Relaxed structures: P63/m Nb3S4(10-10) on Pm-3m NiAl(110)

2 cells of Nb3S4(10-10) on 6 of NiAl(110), with [0001] along [1-12]; the film is strained by +3.4% and +3.2% in the plane and −2.4% along its normal. The learned potential PET-MAD placed the film on the substrate, for up to three pairs of terminations. DFT then relaxed up to 6 Å on each side of the interface, with the rest of the substrate held and the rest of the film rigid, and the same atoms of each slab alone.

The interface (36 Al, 24 Nb, 36 Ni and 32 S atoms), relaxed in r2SCAN+rVV10:
128
Lattice="5.7145 4.0408 0 -5.7145 8.0815 0 0 0 40.32" pbc="T T F"
Al -1.429 4.044 6.627
Al 1.428 4.044 6.627
Al 4.285 4.044 6.627
Al -4.286 8.085 6.627
Al -1.429 8.085 6.627
Al 1.428 8.085 6.627
Ni 0 2.023 6.765
Ni 2.857 2.023 6.765
Ni -2.857 6.063 6.765
Ni 0 6.063 6.765
Ni 2.857 6.063 6.765
Ni 0 10.104 6.765
Al -1.429 2.02 8.687
Al 1.428 2.02 8.687
Ni -0.001 4.04 8.742
Ni 2.856 4.04 8.742
Ni 5.714 4.04 8.742
Al -1.43 6.061 8.687
Al 1.428 6.061 8.687
Ni -2.858 8.081 8.742
Ni -0.001 8.081 8.742
Ni 2.856 8.081 8.742
Al -1.43 10.102 8.687
Al 1.428 10.102 8.687
Ni 0 2.02 10.71
Ni 2.857 2.02 10.71
Al -1.429 4.041 10.719
Al 1.428 4.041 10.719
Al 4.285 4.041 10.719
Ni -2.857 6.061 10.71
Ni 0 6.061 10.71
Ni 2.857 6.061 10.71
Al -4.286 8.082 10.719
Al -1.429 8.082 10.719
Al 1.428 8.082 10.719
Ni 0 10.102 10.71
Al -1.428 2.019 12.727
Al 1.441 2.021 12.725
Ni -0.002 4.038 12.749
Ni 2.867 4.03 12.722
Al 1.41 6.06 12.735
Ni -2.855 8.088 12.743
Al -1.418 10.103 12.743
Ni 0.01 0.006 12.762
Al -4.271 6.06 12.77
Al -1.439 6.059 12.761
Ni 0 8.087 12.766
Ni 2.842 8.074 12.758
Ni 0.029 2.036 14.704
Al 1.472 4.04 14.746
Ni 2.837 6.052 14.7
Ni 2.867 2.027 14.75
Al -1.481 4.042 14.757
Al 4.284 4.034 14.776
Ni -0.013 6.052 14.777
Al -4.282 8.084 14.772
Al -1.441 8.078 14.766
Al 1.444 8.08 14.812
Ni 0.003 10.103 14.765
Ni -2.841 6.044 14.868
Al -1.357 1.99 16.646
Ni -0.003 3.987 16.6
Ni -0.052 8.127 16.638
Ni -5.694 8.066 16.695
Ni -2.87 8.078 16.688
Ni 2.867 4.061 16.775
Al 1.42 6.052 16.779
Al 1.455 2.002 16.862
Ni -2.854 4.044 16.914
Al -1.449 10.12 16.881
Al 1.401 10.13 16.891
Al -1.374 6.083 16.976
Nb 0.376 4.341 18.948
Nb 3.18 6.242 18.993
S 1.942 8.321 19.252
S -1.02 6.282 19.431
S -0.434 2.412 20.239
S 2.394 4.37 20.283
Nb -1.85 4.396 20.799
Nb 1.078 6.479 20.758
S -3.145 6.284 22.154
S -0.26 8.311 22.152
S 2.161 1.812 22.598
S 5.015 3.844 22.592
S -0.004 4.901 22.561
S 2.842 6.895 22.58
Nb -0.283 2.254 22.832
Nb 2.565 4.261 22.848
Nb -2.126 7.888 23.739
Nb 0.732 9.916 23.751
Nb -2.208 4.963 24.025
Nb 0.648 6.984 24.036
Nb 1.674 2.515 24.931
Nb 4.531 4.536 24.931
S -0.782 2.947 25.148
S 2.075 4.968 25.148
S -4.309 7.959 25.189
S -1.452 9.98 25.189
S -1.197 6.559 25.609
S 1.66 8.579 25.609
Nb -2.487 8.402 26.999
Nb 0.371 10.422 26.999
S 1.831 2.3 27.51
S 4.688 4.32 27.51
S -3.275 6.495 28.359
S -0.417 8.516 28.359
Nb -4.671 8.476 28.874
Nb -1.814 10.496 28.874
S -0.21 2.17 30.373
S 2.648 4.19 30.373
S -0.61 5.761 30.563
S 2.248 7.782 30.563
S -2.787 8.835 30.676
S 0.071 10.856 30.676
Nb -3.069 6.206 30.88
Nb -0.211 8.227 30.88
Nb 0.823 3.737 31.979
Nb 3.68 5.757 31.979
Nb 0.766 0.786 32.147
Nb 3.623 2.806 32.147
Nb -1.011 6.34 32.835
Nb 1.846 8.36 32.835
S -3.436 6.734 33.286
S -0.578 8.755 33.286
S -1.404 3.853 33.387
S 1.453 5.873 33.387
S 1.801 2.348 33.717
S 4.659 4.368 33.717

The strained slab of P63/m Nb3S4(10-10) alone (24 Nb and 32 S atoms), relaxed in r2SCAN+rVV10:
56
Lattice="5.7145 4.0408 0 -5.7145 8.0815 0 0 0 28" pbc="T T F"
Nb 0.327 4.433 6.622
Nb 3.184 6.453 6.622
S -1.02 6.337 6.899
S 1.837 8.357 6.899
S -0.397 2.425 7.823
S 2.461 4.446 7.823
Nb -1.828 4.45 8.323
Nb 1.029 6.47 8.323
S -3.121 6.282 9.778
S -0.264 8.303 9.778
S 2.174 1.824 10.207
S 5.031 3.845 10.207
S 0.005 4.886 10.173
S 2.862 6.906 10.173
Nb -0.268 2.246 10.452
Nb 2.589 4.267 10.452
Nb -2.114 7.888 11.366
Nb 0.744 9.908 11.366
Nb -2.196 4.963 11.652
Nb 0.661 6.983 11.652
Nb 1.688 2.511 12.545
Nb 4.546 4.531 12.545
S -0.768 2.943 12.762
S 2.089 4.963 12.762
S -4.295 7.954 12.802
S -1.438 9.975 12.802
S -1.182 6.554 13.222
S 1.675 8.574 13.222
Nb -2.472 8.397 14.613
Nb 0.385 10.418 14.613
S 1.845 2.295 15.123
S 4.702 4.315 15.123
S -3.26 6.49 15.972
S -0.403 8.511 15.972
Nb -4.657 8.471 16.487
Nb -1.8 10.491 16.487
S -0.195 2.165 17.987
S 2.662 4.185 17.987
S -0.595 5.756 18.177
S 2.262 7.777 18.177
S -2.772 8.83 18.29
S 0.085 10.851 18.29
Nb -3.054 6.202 18.494
Nb -0.197 8.222 18.494
Nb 0.837 3.732 19.593
Nb 3.694 5.752 19.593
Nb 0.78 0.781 19.761
Nb 3.637 2.801 19.761
Nb -0.997 6.335 20.449
Nb 1.86 8.355 20.449
S -3.421 6.73 20.899
S -0.564 8.75 20.899
S -1.389 3.848 21
S 1.468 5.869 21
S 1.816 2.343 21.33
S 4.673 4.363 21.33

The interface (36 Al, 24 Nb, 36 Ni and 32 S atoms), relaxed in r2SCAN+rVV10:
128
Lattice="5.7145 4.0408 0 -5.7145 8.0815 0 0 0 40.32" pbc="T T F"
Al -1.429 4.044 6.803
Al 1.428 4.044 6.803
Al 4.285 4.044 6.803
Al -4.286 8.085 6.803
Al -1.429 8.085 6.803
Al 1.428 8.085 6.803
Ni 0 2.023 6.941
Ni 2.857 2.023 6.941
Ni -2.857 6.063 6.941
Ni 0 6.063 6.941
Ni 2.857 6.063 6.941
Ni 0 10.104 6.941
Al -1.429 2.02 8.864
Al 1.428 2.02 8.864
Ni -0.001 4.04 8.918
Ni 2.856 4.04 8.918
Ni 5.714 4.04 8.918
Al -1.43 6.061 8.864
Al 1.428 6.061 8.864
Ni -2.858 8.081 8.918
Ni -0.001 8.081 8.918
Ni 2.856 8.081 8.918
Al -1.43 10.102 8.864
Al 1.428 10.102 8.864
Ni 0 2.02 10.887
Ni 2.857 2.02 10.887
Al -1.429 4.041 10.895
Al 1.428 4.041 10.895
Al 4.285 4.041 10.895
Ni -2.857 6.061 10.887
Ni 0 6.061 10.887
Ni 2.857 6.061 10.887
Al -4.286 8.082 10.895
Al -1.429 8.082 10.895
Al 1.428 8.082 10.895
Ni 0 10.102 10.887
Al -1.416 2.023 12.922
Al 1.436 2.024 12.926
Ni -2.855 4.039 12.899
Ni 0.009 4.031 12.932
Ni 2.849 4.069 12.925
Al -1.433 6.06 12.93
Al 1.42 6.064 12.924
Ni -2.859 8.081 12.915
Ni -0.011 8.079 12.941
Al -1.436 10.104 12.913
Al 1.43 10.095 12.925
Ni 0.008 12.108 12.919
Al 4.264 4.043 14.918
Al -1.422 4.052 14.923
Ni 2.87 6.081 14.934
Al -4.266 8.079 14.935
Al 1.419 8.089 14.928
Ni -0.024 10.075 14.925
Ni 0.033 2.011 14.961
Ni 2.864 2.036 14.957
Al 1.451 4.05 14.97
Ni -2.876 6.062 14.987
Ni -0.003 6.084 14.959
Al -1.451 8.087 14.967
Ni 5.684 4.035 16.79
Al -1.387 2.021 16.92
Ni -0.013 4.112 16.869
Al -1.451 6.089 16.948
Al 1.443 6.065 16.927
Ni 2.846 8.036 16.873
Ni -0.012 8.112 16.92
Al 1.405 2.052 17.011
Ni 2.926 4.045 17.007
Ni -2.897 8.119 16.991
Al -1.406 10.111 16.987
Al 1.402 10.12 16.967
S -0.113 5.258 18.963
S 2.729 7.515 19.016
S -3.29 6.971 19.093
S -0.364 8.778 19.142
S 0.271 1.744 19.334
S 3.026 3.964 19.337
Nb -2.873 9.56 19.525
Nb -0.309 11.396 19.526
Nb -1.175 3.814 20.625
Nb 1.691 5.879 20.559
Nb -1.086 6.766 20.71
Nb 1.722 8.807 20.786
Nb 0.751 1.143 21.677
Nb 3.601 3.166 21.667
S -2.509 8.788 21.833
S 0.34 10.812 21.836
S 1.034 3.772 21.971
S 3.874 5.787 21.981
S -2.146 5.246 22.366
S 0.698 7.238 22.361
Nb -0.801 3.328 23.744
Nb 2.056 5.349 23.744
S 0.599 1.351 24.255
S 3.456 3.372 24.255
S -0.004 5.242 25.104
S 2.853 7.262 25.104
Nb 1.397 3.264 25.619
Nb 4.255 5.285 25.619
S -3.002 9.509 27.001
S -0.145 11.529 27.001
S -0.431 2.813 27.422
S 2.426 4.833 27.422
S -2.593 5.898 27.466
S 0.264 7.918 27.466
Nb -0.152 5.462 27.688
Nb 2.706 7.482 27.688
Nb -4.031 7.926 28.588
Nb -1.174 9.946 28.588
Nb 1.781 2.729 28.873
Nb 4.639 4.75 28.873
Nb -2.103 5.194 29.766
Nb 0.755 7.215 29.766
S 0.344 4.766 30
S 3.202 6.786 30
S -1.831 7.839 30.04
S 1.027 9.859 30.04
S 0.763 1.139 30.468
S 3.62 3.159 30.468
Nb -3.665 7.404 31.878
Nb -0.808 9.424 31.878
S -2.233 5.375 32.36
S 0.625 7.395 32.36
S -2.85 9.28 33.321
S 0.007 11.3 33.321
Nb -1.514 7.39 33.559
Nb 1.343 9.41 33.559

The strained slab of P63/m Nb3S4(10-10) alone (24 Nb and 32 S atoms), relaxed in r2SCAN+rVV10:
56
Lattice="5.7145 4.0408 0 -5.7145 8.0815 0 0 0 28" pbc="T T F"
S -0.108 5.402 6.72
S 2.749 7.422 6.72
S -3.299 6.884 6.966
S -0.442 8.905 6.966
S 0.383 1.678 7.081
S 3.24 3.699 7.081
Nb -2.904 9.356 7.513
Nb -0.047 11.377 7.513
Nb -1.092 3.763 8.258
Nb 1.765 5.783 8.258
Nb -1.103 6.808 8.438
Nb 1.755 8.828 8.438
Nb 0.766 1.135 9.494
Nb 3.623 3.156 9.494
S 1.046 3.77 9.712
S 3.903 5.791 9.712
S -2.498 8.782 9.819
S 0.36 10.802 9.819
S -2.088 5.17 9.994
S 0.769 7.191 9.994
Nb -0.826 3.385 11.515
Nb 2.031 5.405 11.515
S 0.574 1.408 12.026
S 3.432 3.428 12.026
S -0.029 5.298 12.875
S 2.828 7.318 12.875
Nb 1.373 3.321 13.39
Nb 4.23 5.341 13.39
S -3.027 9.565 14.772
S -0.17 11.585 14.772
S -0.456 2.869 15.193
S 2.401 4.889 15.193
S -2.618 5.954 15.237
S 0.24 7.974 15.237
Nb -0.176 5.518 15.459
Nb 2.681 7.538 15.459
Nb -4.056 7.982 16.359
Nb -1.199 10.002 16.359
Nb 1.757 2.785 16.644
Nb 4.614 4.806 16.644
Nb -2.127 5.251 17.537
Nb 0.73 7.271 17.537
S 0.32 4.822 17.771
S 3.177 6.842 17.771
S -1.855 7.895 17.811
S 1.002 9.915 17.811
S 0.738 1.195 18.239
S 3.596 3.215 18.239
Nb -3.69 7.46 19.649
Nb -0.832 9.48 19.649
S -2.257 5.431 20.131
S 0.6 7.451 20.131
S -2.875 9.336 21.092
S -0.017 11.357 21.092
Nb -1.539 7.446 21.33
Nb 1.319 9.466 21.33
